Relaxed structures from a DFT study of C at the (11-23)[1-100] symmetric tilt grain boundary in hcp Ru

They can include metastable forms and reference structures, such as a clean host or a free molecule. Learned potentials proposed many of the starting structures, and made any amorphous part.

A periodic cell (1 C and 156 Ru atoms), relaxed in r2SCAN with the first 21 atoms held:
157
Lattice="7.0255 -5.8839 0 7.0255 5.8839 0 0 0 26.038" pbc="T T T"
Ru 4.684 -3.165 0
Ru 9.367 -3.165 0
Ru 7.025 2.719 0
Ru 1.209 0.243 0.578
Ru 5.892 0.243 0.578
Ru 10.576 0.243 0.578
Ru 6.915 -2.147 1.208
Ru 4.573 3.737 1.208
Ru 9.257 3.737 1.208
Ru 6.079 -4.632 1.687
Ru 3.737 1.252 1.687
Ru 8.42 1.252 1.687
Ru 7.972 -4.632 24.351
Ru 5.631 1.252 24.351
Ru 10.314 1.252 24.351
Ru 7.135 -2.147 24.83
Ru 4.794 3.737 24.83
Ru 9.478 3.737 24.83
Ru 3.475 0.243 25.46
Ru 8.159 0.243 25.46
Ru 12.842 0.243 25.46
Ru 4.513 -1.292 2.026
Ru 9.196 -1.291 2.026
Ru 6.855 4.592 2.027
Ru 8.397 -3.759 2.553
Ru 6.055 2.126 2.554
Ru 10.738 2.125 2.553
Ru 2.16 -0.333 3.074
Ru 6.843 -0.331 3.072
Ru 11.527 -0.333 3.075
Ru 6.053 -2.786 3.586
Ru 3.71 3.098 3.587
Ru 8.394 3.097 3.586
Ru 6.85 -5.276 4.07
Ru 4.507 0.608 4.071
Ru 9.193 0.606 4.07
Ru 3.714 -1.874 4.529
Ru 8.397 -1.876 4.529
Ru 6.055 4.005 4.533
Ru 2.149 1.541 5.021
Ru 6.833 1.54 5.022
Ru 11.517 1.542 5.022
Ru 1.371 -0.932 5.516
Ru 6.055 -0.928 5.515
Ru 10.741 -0.929 5.519
Ru 6.837 -3.406 6.005
Ru 4.495 2.476 6.008
Ru 9.181 2.478 6.006
Ru 3.703 -0.002 6.496
Ru 8.387 -0.001 6.492
Ru 13.069 -0.006 6.492
Ru 4.492 -2.482 6.984
Ru 9.179 -2.481 6.98
Ru 6.832 3.401 6.985
Ru 1.366 0.923 7.468
Ru 6.047 0.923 7.47
Ru 10.731 0.923 7.471
Ru 2.14 -1.547 7.968
Ru 6.817 -1.544 7.96
Ru 11.505 -1.548 7.974
Ru 6.04 -4.015 8.457
Ru 3.697 1.872 8.462
Ru 8.381 1.864 8.458
Ru 4.488 -0.606 8.926
Ru 9.173 -0.611 8.925
Ru 6.836 5.27 8.909
Ru 8.369 -3.087 9.37
Ru 6.027 2.779 9.41
Ru 10.722 2.781 9.399
Ru 2.135 0.331 9.914
Ru 6.81 0.331 9.917
Ru 11.505 0.317 9.912
Ru 6.02 -2.139 10.42
Ru 8.377 3.751 10.433
Ru 10.705 -2.136 10.468
Ru 9.177 1.289 10.946
Ru 6.832 -4.613 10.964
Ru 4.474 1.287 10.987
Ru 3.7 -1.254 11.309
Ru 8.367 -1.236 11.313
Ru 6.051 4.624 11.296
Ru 4.546 -3.745 11.79
Ru 9.129 -3.709 11.765
Ru 6.906 2.135 11.783
Ru 1.21 -0.285 12.403
Ru 10.55 -0.26 12.385
Ru 5.889 -0.247 12.416
Ru 6.906 -2.72 12.893
Ru 9.344 3.126 12.994
Ru 4.826 3.163 13.092
Ru 3.507 -0.334 13.595
Ru 12.827 -0.275 13.553
Ru 8.159 -0.244 13.611
Ru 2.649 2.099 14.049
Ru 4.79 -3.756 14.217
Ru 7.17 2.156 14.235
Ru 5.681 -1.261 14.715
Ru 10.387 -1.206 14.68
Ru 7.994 4.638 14.691
Ru 7.087 -4.599 15.003
Ru 4.925 1.239 15.027
Ru 9.543 1.287 15.07
Ru 8.012 -2.045 15.475
Ru 3.324 -2.161 15.565
Ru 5.667 3.737 15.598
C 8.767 -3.859 15.792
Ru 2.599 0.244 16.131
Ru 7.229 0.34 16.125
Ru 11.92 0.341 16.106
Ru 5.636 -3.086 16.627
Ru 3.414 2.809 16.635
Ru 8.016 2.784 16.623
Ru 4.864 -0.617 17.115
Ru 9.556 -0.604 17.099
Ru 7.195 5.247 17.114
Ru 7.966 -4.04 17.639
Ru 5.658 1.875 17.565
Ru 10.349 1.866 17.574
Ru 2.545 -1.541 18.056
Ru 7.227 -1.534 18.067
Ru 11.919 -1.523 18.087
Ru 3.332 0.92 18.589
Ru 8 0.924 18.561
Ru 12.692 0.929 18.563
Ru 4.87 -2.48 19.054
Ru 9.557 -2.474 19.064
Ru 7.216 3.4 19.051
Ru 0.977 0.005 19.534
Ru 5.664 -0.003 19.54
Ru 10.341 -0.006 19.54
Ru 4.873 2.48 20.035
Ru 9.55 2.47 20.035
Ru 7.2 -3.396 20.057
Ru 3.307 -0.929 20.519
Ru 7.992 -0.934 20.517
Ru 12.679 -0.925 20.525
Ru 2.534 1.546 21.022
Ru 7.218 1.541 21.014
Ru 11.897 1.544 21.015
Ru 5.649 -1.871 21.512
Ru 10.339 -1.874 21.51
Ru 7.995 4.008 21.512
Ru 7.202 -5.276 21.967
Ru 4.857 0.608 21.964
Ru 9.54 0.607 21.966
Ru 8 -2.784 22.458
Ru 5.659 3.099 22.452
Ru 10.34 3.1 22.455
Ru 2.525 -0.334 22.962
Ru 7.209 -0.33 22.965
Ru 11.891 -0.332 22.965
Ru 5.654 -3.757 23.485
Ru 3.313 2.125 23.485
Ru 7.996 2.128 23.484
Ru 4.854 -1.293 24.015
Ru 9.541 -1.29 24.015
Ru 7.195 4.591 24.015

A periodic cell (1 C and 155 Ru atoms), relaxed in r2SCAN with the first 21 atoms held:
156
Lattice="7.0255 -5.8839 0 7.0255 5.8839 0 0 0 26.038" pbc="T T T"
Ru 4.684 -3.165 0
Ru 9.367 -3.165 0
Ru 7.025 2.719 0
Ru 1.209 0.243 0.578
Ru 5.892 0.243 0.578
Ru 10.576 0.243 0.578
Ru 6.915 -2.147 1.208
Ru 4.573 3.737 1.208
Ru 9.257 3.737 1.208
Ru 6.079 -4.632 1.687
Ru 3.737 1.252 1.687
Ru 8.42 1.252 1.687
Ru 7.972 -4.632 24.351
Ru 5.631 1.252 24.351
Ru 10.314 1.252 24.351
Ru 7.135 -2.147 24.83
Ru 4.794 3.737 24.83
Ru 9.478 3.737 24.83
Ru 3.475 0.243 25.46
Ru 8.159 0.243 25.46
Ru 12.842 0.243 25.46
Ru 4.524 -1.302 2.044
Ru 9.208 -1.302 2.043
Ru 6.865 4.582 2.041
Ru 8.404 -3.769 2.562
Ru 6.061 2.114 2.566
Ru 10.745 2.115 2.561
Ru 11.545 -0.35 3.088
Ru 2.179 -0.349 3.087
Ru 6.863 -0.348 3.087
Ru 6.075 -2.808 3.603
Ru 3.733 3.077 3.602
Ru 8.415 3.077 3.602
Ru 6.873 -5.299 4.081
Ru 4.533 0.581 4.084
Ru 9.216 0.584 4.082
Ru 3.74 -1.904 4.552
Ru 8.424 -1.904 4.551
Ru 6.083 3.977 4.555
Ru 2.182 1.506 5.042
Ru 6.866 1.508 5.046
Ru 11.551 1.511 5.042
Ru 1.402 -0.958 5.536
Ru 6.09 -0.961 5.538
Ru 10.776 -0.958 5.536
Ru 6.875 -3.442 6.027
Ru 4.537 2.433 6.033
Ru 9.219 2.443 6.029
Ru 3.746 -0.042 6.524
Ru 8.433 -0.044 6.522
Ru 13.115 -0.049 6.524
Ru 4.536 -2.519 7.016
Ru 9.228 -2.527 7.006
Ru 6.882 3.356 7.021
Ru 1.42 0.872 7.498
Ru 6.094 0.874 7.513
Ru 10.78 0.875 7.492
Ru 2.188 -1.606 8.002
Ru 6.887 -1.593 7.987
Ru 11.563 -1.606 7.998
Ru 6.101 -4.051 8.494
Ru 3.765 1.821 8.477
Ru 8.435 1.809 8.493
Ru 4.557 -0.672 8.979
Ru 9.237 -0.67 8.954
Ru 6.898 5.222 8.957
Ru 8.451 -3.178 9.429
Ru 10.773 2.734 9.447
Ru 6.087 2.701 9.478
Ru 2.239 0.25 9.936
Ru 11.559 0.262 9.904
Ru 6.892 0.267 9.958
Ru 6.124 -2.214 10.443
Ru 10.776 -2.231 10.474
Ru 8.446 3.687 10.497
Ru 6.884 -4.662 10.973
Ru 9.219 1.213 11.022
Ru 4.66 1.125 11.219
Ru 8.455 -1.343 11.348
Ru 6.038 4.596 11.335
Ru 3.852 -1.333 11.402
Ru 4.629 -3.813 11.809
Ru 9.291 -3.838 11.814
Ru 6.991 2.081 11.84
Ru 1.198 -0.348 12.336
Ru 10.664 -0.336 12.351
C 4.988 -0.206 12.731
Ru 4.69 3.147 13.048
Ru 9.388 3.124 13.038
Ru 7.09 -2.787 13.055
Ru 8.003 -0.212 13.485
Ru 12.854 -0.174 13.59
Ru 3.253 -0.122 13.68
Ru 4.774 -3.644 14.22
Ru 9.402 -3.63 14.242
Ru 7.084 2.249 14.227
Ru 5.628 -1.092 14.395
Ru 10.239 -1.171 14.661
Ru 7.94 4.692 14.697
Ru 9.481 1.33 15.012
Ru 7.153 -4.519 15.097
Ru 4.804 1.401 15.101
Ru 7.905 -2.042 15.545
Ru 3.251 -2.095 15.559
Ru 5.595 3.83 15.57
Ru 7.134 0.395 16.037
Ru 2.477 0.396 16.121
Ru 11.834 0.39 16.071
Ru 5.614 -3.029 16.604
Ru 10.286 -3.014 16.614
Ru 7.972 2.846 16.599
Ru 4.831 -0.561 17.021
Ru 9.484 -0.551 17.079
Ru 7.155 5.327 17.088
Ru 5.604 1.929 17.546
Ru 10.288 1.926 17.54
Ru 7.947 -3.949 17.564
Ru 2.498 -1.492 18.043
Ru 7.167 -1.488 18.043
Ru 11.853 -1.483 18.048
Ru 3.279 0.972 18.544
Ru 7.942 0.974 18.527
Ru 12.631 0.982 18.524
Ru 4.823 -2.435 19.023
Ru 9.512 -2.436 19.034
Ru 7.173 3.449 19.026
Ru 0.939 0.045 19.52
Ru 5.616 0.043 19.507
Ru 10.299 0.044 19.518
Ru 7.172 -3.365 20.01
Ru 4.835 2.518 20.011
Ru 9.515 2.513 20.006
Ru 3.273 -0.895 20.498
Ru 7.957 -0.892 20.5
Ru 12.643 -0.893 20.5
Ru 2.505 1.574 21
Ru 7.186 1.571 20.996
Ru 11.874 1.577 20.995
Ru 5.626 -1.843 21.488
Ru 10.312 -1.843 21.492
Ru 7.968 4.037 21.489
Ru 4.836 0.633 21.949
Ru 7.179 -5.25 21.952
Ru 9.52 0.632 21.951
Ru 7.978 -2.764 22.436
Ru 5.636 3.118 22.436
Ru 10.319 3.118 22.435
Ru 2.51 -0.317 22.954
Ru 7.193 -0.316 22.954
Ru 11.878 -0.315 22.955
Ru 5.644 -3.744 23.474
Ru 3.302 2.14 23.477
Ru 7.985 2.14 23.476
Ru 4.846 -1.283 24.001
Ru 9.53 -1.283 24.002
Ru 7.189 4.601 24.002

A periodic cell (1 C and 155 Ru atoms), relaxed in r2SCAN with the first 21 atoms held:
156
Lattice="7.0255 -5.8839 0 7.0255 5.8839 0 0 0 26.038" pbc="T T T"
Ru 4.684 -3.165 0
Ru 9.367 -3.165 0
Ru 7.025 2.719 0
Ru 1.209 0.243 0.578
Ru 5.892 0.243 0.578
Ru 10.576 0.243 0.578
Ru 6.915 -2.147 1.208
Ru 4.573 3.737 1.208
Ru 9.257 3.737 1.208
Ru 6.079 -4.632 1.687
Ru 3.737 1.252 1.687
Ru 8.42 1.252 1.687
Ru 7.972 -4.632 24.351
Ru 5.631 1.252 24.351
Ru 10.314 1.252 24.351
Ru 7.135 -2.147 24.83
Ru 4.794 3.737 24.83
Ru 9.478 3.737 24.83
Ru 3.475 0.243 25.46
Ru 8.159 0.243 25.46
Ru 12.842 0.243 25.46
Ru 4.516 -1.292 2.041
Ru 9.197 -1.289 2.042
Ru 6.855 4.595 2.038
Ru 8.396 -3.755 2.566
Ru 6.054 2.128 2.566
Ru 10.737 2.129 2.565
Ru 2.158 -0.328 3.088
Ru 6.845 -0.33 3.087
Ru 11.526 -0.328 3.089
Ru 6.051 -2.782 3.601
Ru 3.709 3.1 3.604
Ru 8.394 3.102 3.603
Ru 6.847 -5.271 4.088
Ru 4.505 0.614 4.088
Ru 9.192 0.611 4.088
Ru 3.712 -1.867 4.55
Ru 8.395 -1.871 4.553
Ru 6.053 4.011 4.552
Ru 2.147 1.548 5.046
Ru 11.514 1.543 5.048
Ru 6.832 1.551 5.044
Ru 1.369 -0.918 5.541
Ru 6.054 -0.921 5.539
Ru 10.736 -0.927 5.55
Ru 6.835 -3.397 6.034
Ru 4.494 2.488 6.036
Ru 9.174 2.485 6.035
Ru 3.7 0.011 6.523
Ru 8.384 0 6.528
Ru 13.068 0.003 6.524
Ru 4.493 -2.469 7.011
Ru 9.171 -2.466 7.021
Ru 6.827 3.406 7.015
Ru 1.359 0.941 7.51
Ru 6.044 0.93 7.504
Ru 10.727 0.938 7.506
Ru 2.134 -1.526 8.003
Ru 6.819 -1.535 7.996
Ru 11.487 -1.537 8.016
Ru 6.05 -4.008 8.49
Ru 3.703 1.873 8.496
Ru 8.373 1.884 8.491
Ru 4.492 -0.598 8.964
Ru 9.157 -0.597 8.961
Ru 6.833 5.286 8.957
Ru 3.688 -3.078 9.427
Ru 6.016 2.79 9.435
Ru 8.387 -3.115 9.528
Ru 11.53 0.353 9.944
Ru 2.143 0.336 9.977
Ru 6.792 0.336 9.962
Ru 6.019 -2.127 10.479
Ru 10.664 -2.127 10.521
Ru 8.381 3.769 10.461
Ru 6.735 -4.638 10.99
Ru 9.179 1.304 10.984
Ru 4.392 1.314 11.094
C 9.477 -3.744 11.189
Ru 8.334 -1.196 11.348
Ru 6.026 4.615 11.348
Ru 3.702 -1.239 11.361
Ru 4.505 -3.723 11.812
Ru 6.915 2.169 11.811
Ru 5.88 -0.214 12.446
Ru 10.583 -0.245 12.406
Ru 1.198 -0.198 12.451
Ru 6.983 -2.742 12.951
Ru 9.345 3.151 13.016
Ru 4.821 3.19 13.144
Ru 9.46 -3.689 13.162
Ru 12.866 -0.207 13.589
Ru 3.454 -0.268 13.651
Ru 8.149 -0.27 13.655
Ru 4.806 -3.734 14.222
Ru 7.172 2.136 14.238
Ru 5.673 -1.288 14.681
Ru 10.346 -1.272 14.686
Ru 8.005 4.651 14.703
Ru 7.327 -4.574 14.951
Ru 9.569 1.269 15.049
Ru 4.912 1.24 15.056
Ru 8.088 -2.159 15.5
Ru 3.323 -2.138 15.572
Ru 5.676 3.739 15.588
Ru 2.541 0.326 16.091
Ru 7.201 0.311 16.094
Ru 11.934 0.326 16.077
Ru 5.685 -3.113 16.603
Ru 10.342 -3.095 16.568
Ru 8.016 2.775 16.603
Ru 4.876 -0.622 17.079
Ru 9.572 -0.623 17.065
Ru 7.213 5.27 17.084
Ru 8.012 -4.024 17.521
Ru 5.661 1.859 17.55
Ru 10.358 1.865 17.55
Ru 7.238 -1.557 18.022
Ru 11.9 -1.557 18.043
Ru 2.543 -1.529 18.023
Ru 3.323 0.921 18.537
Ru 8.003 0.917 18.53
Ru 12.684 0.912 18.532
Ru 4.881 -2.486 19.025
Ru 9.559 -2.487 19.013
Ru 7.217 3.401 19.024
Ru 0.98 0.002 19.516
Ru 5.669 -0.01 19.519
Ru 10.345 -0.005 19.517
Ru 7.213 -3.41 20
Ru 4.875 2.47 20.005
Ru 9.555 2.47 20.004
Ru 3.311 -0.931 20.495
Ru 7.998 -0.94 20.487
Ru 12.681 -0.933 20.499
Ru 2.535 1.539 20.992
Ru 7.22 1.54 20.992
Ru 11.899 1.54 20.993
Ru 5.656 -1.882 21.485
Ru 10.339 -1.879 21.485
Ru 7.996 4.009 21.487
Ru 7.202 -5.277 21.951
Ru 4.862 0.605 21.953
Ru 9.544 0.606 21.951
Ru 7.999 -2.788 22.434
Ru 5.657 3.097 22.438
Ru 10.342 3.1 22.437
Ru 2.524 -0.338 22.947
Ru 7.209 -0.335 22.95
Ru 11.889 -0.334 22.952
Ru 5.655 -3.759 23.471
Ru 3.314 2.124 23.473
Ru 7.997 2.124 23.472
Ru 4.853 -1.292 24.001
Ru 9.537 -1.294 23.997
Ru 7.194 4.591 24

A periodic cell (1 C and 155 Ru atoms), relaxed in r2SCAN with the first 21 atoms held:
156
Lattice="7.0255 -5.8839 0 7.0255 5.8839 0 0 0 26.038" pbc="T T T"
Ru 4.684 -3.165 0
Ru 9.367 -3.165 0
Ru 7.025 2.719 0
Ru 1.209 0.243 0.578
Ru 5.892 0.243 0.578
Ru 10.576 0.243 0.578
Ru 6.915 -2.147 1.208
Ru 4.573 3.737 1.208
Ru 9.257 3.737 1.208
Ru 6.079 -4.632 1.687
Ru 3.737 1.252 1.687
Ru 8.42 1.252 1.687
Ru 7.972 -4.632 24.351
Ru 5.631 1.252 24.351
Ru 10.314 1.252 24.351
Ru 7.135 -2.147 24.83
Ru 4.794 3.737 24.83
Ru 9.478 3.737 24.83
Ru 3.475 0.243 25.46
Ru 8.159 0.243 25.46
Ru 12.842 0.243 25.46
Ru 4.522 -1.295 2.038
Ru 9.205 -1.293 2.037
Ru 6.865 4.588 2.038
Ru 8.406 -3.765 2.564
Ru 6.063 2.123 2.561
Ru 10.746 2.122 2.559
Ru 2.177 -0.336 3.082
Ru 6.86 -0.338 3.084
Ru 11.545 -0.336 3.08
Ru 6.073 -2.792 3.6
Ru 3.732 3.093 3.595
Ru 8.416 3.095 3.599
Ru 6.873 -5.28 4.079
Ru 4.533 0.596 4.08
Ru 9.214 0.6 4.08
Ru 3.738 -1.881 4.543
Ru 8.422 -1.881 4.544
Ru 6.086 4.003 4.544
Ru 2.179 1.539 5.035
Ru 6.868 1.526 5.049
Ru 11.547 1.534 5.035
Ru 1.406 -0.944 5.538
Ru 6.089 -0.937 5.54
Ru 10.775 -0.936 5.528
Ru 6.872 -3.412 6.025
Ru 4.539 2.464 6.01
Ru 9.217 2.464 6.028
Ru 3.751 -0.019 6.508
Ru 8.435 -0.015 6.529
Ru 13.116 -0.01 6.509
Ru 4.537 -2.506 7.013
Ru 9.222 -2.492 6.996
Ru 6.88 3.386 7.008
Ru 1.411 0.929 7.501
Ru 6.104 0.902 7.51
Ru 10.773 0.906 7.495
Ru 2.196 -1.561 7.987
Ru 6.875 -1.56 8.001
Ru 11.562 -1.562 7.959
Ru 3.75 1.844 8.449
Ru 6.099 -4.022 8.485
Ru 8.454 1.84 8.499
Ru 6.889 5.258 8.948
Ru 4.545 -0.624 8.957
Ru 9.214 -0.614 8.985
Ru 3.783 -3.101 9.449
Ru 8.434 -3.095 9.425
Ru 6.075 2.767 9.438
Ru 2.2 0.305 9.914
Ru 11.572 0.286 9.926
Ru 6.925 0.297 9.959
Ru 10.833 -2.205 10.368
Ru 6.103 -2.126 10.489
Ru 8.424 3.735 10.455
Ru 4.524 1.237 10.947
Ru 9.235 1.26 10.945
Ru 6.891 -4.571 10.982
Ru 6.123 4.612 11.338
Ru 3.726 -1.267 11.355
Ru 4.619 -3.778 11.835
Ru 9.288 -3.707 11.776
Ru 6.956 2.096 11.805
Ru 10.531 -0.51 12.187
Ru 1.236 -0.259 12.375
Ru 5.854 -0.227 12.487
C 9.142 -1.93 12.934
Ru 7.128 -2.603 12.992
Ru 4.749 3.051 13.029
Ru 9.332 3.107 13.023
Ru 8.254 -0.064 13.259
Ru 12.699 -0.26 13.591
Ru 3.416 -0.232 13.642
Ru 4.763 -3.696 14.216
Ru 9.421 -3.712 14.234
Ru 7.074 2.205 14.246
Ru 10.246 -1.242 14.647
Ru 5.575 -1.242 14.712
Ru 7.93 4.668 14.671
Ru 7.132 -4.588 15.029
Ru 4.817 1.301 15.082
Ru 9.473 1.332 15.061
Ru 3.267 -2.121 15.569
Ru 7.933 -2.113 15.625
Ru 5.585 3.787 15.565
Ru 2.476 0.337 16.104
Ru 7.167 0.355 16.052
Ru 11.834 0.367 16.086
Ru 5.611 -3.087 16.619
Ru 10.295 -3.072 16.612
Ru 7.951 2.813 16.606
Ru 4.815 -0.598 17.094
Ru 9.504 -0.594 17.082
Ru 7.15 5.297 17.079
Ru 7.947 -3.986 17.54
Ru 5.612 1.884 17.56
Ru 10.291 1.891 17.569
Ru 11.857 -1.528 18.05
Ru 2.49 -1.525 18.052
Ru 7.169 -1.526 18.059
Ru 3.266 0.942 18.546
Ru 7.949 0.938 18.532
Ru 12.631 0.938 18.541
Ru 4.826 -2.467 19.043
Ru 9.511 -2.466 19.032
Ru 7.169 3.413 19.036
Ru 0.934 0.008 19.521
Ru 5.617 0.013 19.524
Ru 10.303 0.012 19.523
Ru 7.177 -3.394 20.012
Ru 4.831 2.492 20.014
Ru 9.511 2.486 20.016
Ru 3.273 -0.916 20.507
Ru 7.96 -0.916 20.505
Ru 12.644 -0.914 20.505
Ru 2.503 1.554 21.003
Ru 7.189 1.553 21
Ru 11.871 1.552 21.003
Ru 5.628 -1.865 21.496
Ru 10.31 -1.865 21.494
Ru 7.968 4.021 21.496
Ru 7.177 -5.267 21.956
Ru 4.836 0.614 21.958
Ru 9.52 0.615 21.956
Ru 7.977 -2.782 22.438
Ru 5.636 3.103 22.44
Ru 10.32 3.104 22.441
Ru 2.509 -0.328 22.956
Ru 7.193 -0.328 22.956
Ru 11.876 -0.329 22.955
Ru 5.645 -3.753 23.479
Ru 3.304 2.131 23.479
Ru 7.987 2.131 23.477
Ru 4.847 -1.29 24.003
Ru 9.53 -1.29 24.004
Ru 7.189 4.593 24.006

A periodic cell (1 C and 155 Ru atoms), relaxed in r2SCAN with the first 21 atoms held:
156
Lattice="7.0255 -5.8839 0 7.0255 5.8839 0 0 0 26.038" pbc="T T T"
Ru 4.684 -3.165 0
Ru 9.367 -3.165 0
Ru 7.025 2.719 0
Ru 1.209 0.243 0.578
Ru 5.892 0.243 0.578
Ru 10.576 0.243 0.578
Ru 6.915 -2.147 1.208
Ru 4.573 3.737 1.208
Ru 9.257 3.737 1.208
Ru 6.079 -4.632 1.687
Ru 3.737 1.252 1.687
Ru 8.42 1.252 1.687
Ru 7.972 -4.632 24.351
Ru 5.631 1.252 24.351
Ru 10.314 1.252 24.351
Ru 7.135 -2.147 24.83
Ru 4.794 3.737 24.83
Ru 9.478 3.737 24.83
Ru 3.475 0.243 25.46
Ru 8.159 0.243 25.46
Ru 12.842 0.243 25.46
Ru 4.52 -1.293 2.036
Ru 9.203 -1.294 2.037
Ru 6.863 4.587 2.041
Ru 8.401 -3.76 2.564
Ru 6.059 2.126 2.56
Ru 10.743 2.125 2.558
Ru 2.172 -0.334 3.084
Ru 6.852 -0.331 3.082
Ru 11.537 -0.337 3.082
Ru 6.066 -2.791 3.598
Ru 3.723 3.091 3.599
Ru 8.407 3.097 3.598
Ru 6.867 -5.282 4.08
Ru 4.524 0.608 4.08
Ru 9.204 0.608 4.078
Ru 3.73 -1.88 4.544
Ru 6.074 4.01 4.542
Ru 8.412 -1.886 4.552
Ru 2.17 1.534 5.044
Ru 6.851 1.529 5.04
Ru 11.536 1.536 5.033
Ru 1.396 -0.934 5.537
Ru 6.075 -0.938 5.537
Ru 10.757 -0.932 5.524
Ru 6.86 -3.415 6.03
Ru 4.519 2.466 6.02
Ru 9.201 2.476 6.026
Ru 3.731 -0.02 6.523
Ru 8.415 -0.004 6.515
Ru 13.096 -0.007 6.507
Ru 4.522 -2.489 7.005
Ru 9.204 -2.492 7.012
Ru 6.863 3.409 7.017
Ru 1.398 0.911 7.515
Ru 6.077 0.917 7.49
Ru 10.76 0.916 7.473
Ru 2.18 -1.551 7.998
Ru 6.854 -1.558 7.983
Ru 11.534 -1.556 7.97
Ru 6.098 -4.01 8.496
Ru 3.732 1.854 8.48
Ru 8.43 1.87 8.493
Ru 9.224 -0.605 8.945
Ru 4.505 -0.62 8.965
Ru 6.869 5.265 8.951
Ru 8.391 -3.116 9.408
Ru 6.066 2.784 9.43
Ru 3.752 -3.137 9.458
Ru 6.865 0.341 9.922
Ru 11.557 0.282 9.886
Ru 2.157 0.32 9.984
Ru 6.067 -2.117 10.39
Ru 10.768 -2.142 10.426
Ru 8.417 3.754 10.489
Ru 4.532 1.275 10.973
Ru 9.193 1.262 10.985
Ru 8.391 -1.279 11.328
Ru 6.103 4.598 11.345
Ru 3.78 -1.321 11.354
Ru 4.765 -3.853 11.775
Ru 9.319 -3.681 11.817
Ru 6.915 2.138 11.811
Ru 5.919 -0.271 12.425
Ru 10.576 -0.312 12.352
Ru 0.931 0.05 12.373
C 6.493 -4.552 12.698
Ru 7.018 -2.697 13.045
Ru 4.649 3.101 12.994
Ru 9.502 3.054 13.071
Ru 3.325 -0.267 13.557
Ru 8.208 -0.17 13.568
Ru 12.688 -0.348 13.704
Ru 4.75 -3.736 14.243
Ru 9.473 -3.714 14.239
Ru 7.155 2.177 14.217
Ru 8.018 4.645 14.6
Ru 5.608 -1.23 14.695
Ru 10.313 -1.233 14.697
Ru 7.185 -4.616 15.029
Ru 4.82 1.256 15.009
Ru 9.519 1.315 15.12
Ru 3.293 -2.126 15.563
Ru 7.965 -2.116 15.576
Ru 5.621 3.717 15.583
Ru 2.496 0.331 16.087
Ru 7.187 0.335 16.079
Ru 11.867 0.323 16.123
Ru 5.635 -3.092 16.609
Ru 10.333 -3.095 16.604
Ru 7.977 2.8 16.623
Ru 4.832 -0.605 17.094
Ru 9.52 -0.608 17.097
Ru 7.187 5.269 17.054
Ru 7.966 -4.009 17.539
Ru 5.63 1.868 17.555
Ru 10.317 1.878 17.577
Ru 7.191 -1.541 18.05
Ru 2.51 -1.537 18.052
Ru 11.883 -1.546 18.057
Ru 3.284 0.928 18.54
Ru 7.969 0.926 18.54
Ru 12.662 0.922 18.547
Ru 4.851 -2.479 19.035
Ru 9.529 -2.481 19.031
Ru 7.185 3.401 19.035
Ru 0.95 0.003 19.518
Ru 5.636 0.002 19.525
Ru 10.322 -0.001 19.527
Ru 7.192 -3.405 20.012
Ru 4.847 2.477 20.016
Ru 9.53 2.479 20.019
Ru 3.288 -0.927 20.507
Ru 7.973 -0.927 20.504
Ru 12.657 -0.927 20.506
Ru 2.515 1.542 21.001
Ru 7.2 1.544 21.001
Ru 11.884 1.543 21.003
Ru 5.638 -1.873 21.494
Ru 10.321 -1.876 21.492
Ru 7.98 4.013 21.495
Ru 7.188 -5.275 21.954
Ru 4.846 0.607 21.957
Ru 9.529 0.609 21.958
Ru 7.985 -2.785 22.439
Ru 5.644 3.099 22.441
Ru 10.328 3.099 22.441
Ru 2.515 -0.332 22.957
Ru 7.199 -0.332 22.956
Ru 11.882 -0.332 22.956
Ru 5.65 -3.757 23.478
Ru 3.307 2.127 23.478
Ru 7.991 2.127 23.477
Ru 4.85 -1.292 24.004
Ru 9.533 -1.292 24.005
Ru 7.191 4.592 24.005
